Relaxed point defects in ZrInAgS2Se2 (Imma)

Each is one defect in a periodic cell, named by the atoms that it adds and removes. Nearby atoms may have rearranged, and its site needn't be the most stable one. Unless it was free, the lattice is the bulk crystal's, which may come from another functional.

One Ag vacancy (Ag9In10S20Se20Zr10), relaxed in r2SCAN:
69
Lattice="0 0 11.2755 -11.6218 -3.885 -5.6377 3.8739 -11.6551 5.6377" pbc="T T T"
In -9.718 -5.789 -2.845
S -7.751 -4.07 -2.594
Se -9.614 -9.72 -0.025
Se -5.875 -9.715 -0.034
Zr -7.74 -7.763 -0.012
Se -9.641 -5.842 0.019
Se -5.896 -5.795 0.012
Zr -7.838 -3.843 0.005
Se -1.873 -1.94 -0.034
Zr -7.74 -11.678 0.141
Ag -3.874 -5.828 1.735
Ag -3.86 -13.592 1.754
S -7.747 -7.951 2.586
S 0.006 -7.962 2.6
S -7.754 -3.693 2.6
S -0.001 -3.704 2.586
S -7.74 -11.512 2.666
S -0.008 -0.143 2.666
In -9.652 -9.751 2.793
In -5.838 -9.738 2.793
In -1.935 -9.71 2.821
In -5.813 -1.946 2.821
In -1.91 -1.917 2.793
S -3.873 -11.455 3.04
S -3.892 -7.962 3.035
S -3.856 -3.693 3.035
Ag -7.742 -5.828 3.888
Ag -0.006 -5.827 3.888
Se -5.823 -13.593 5.567
Se -2.033 -13.598 5.623
Zr -3.958 -11.694 5.644
Se -2.021 -9.744 5.648
Se 1.991 -9.708 5.645
Zr -3.865 -7.786 5.628
Se -9.756 -5.82 5.613
Se -5.745 -5.824 5.63
Se -2.003 -5.831 5.63
Zr -3.883 -3.869 5.628
Se -5.77 -9.696 5.657
Se -1.978 -1.959 5.657
Zr 3.866 -11.632 5.779
Ag -7.751 -9.73 7.443
Ag -0.014 -9.718 7.392
Ag 0.003 -1.925 7.443
S -3.88 -11.842 8.234
S -3.881 -7.58 8.229
S -3.867 -4.075 8.229
In -5.842 -13.594 8.4
In -5.814 -5.821 8.474
In -1.934 -5.834 8.474
S -7.747 -15.348 8.729
S -0.001 -11.855 8.677
S -7.749 -11.847 8.729
S -7.773 -7.561 8.673
S 0.003 -7.585 8.681
S 0.025 -4.094 8.673
Ag -3.842 -9.708 9.521
Ag -3.905 -1.947 9.521
Se 1.949 -9.717 11.205
Se -5.865 -13.602 11.283
Se -1.853 -13.566 11.285
Zr 0.084 -11.616 11.282
Se -1.841 -9.712 11.26
Zr 0.09 -7.812 11.28
Se -1.852 -5.86 11.288
Se 1.893 -5.813 11.294
Zr -0.008 -3.892 11.264
S 0.007 -11.468 13.872
In 1.968 -9.716 14.038
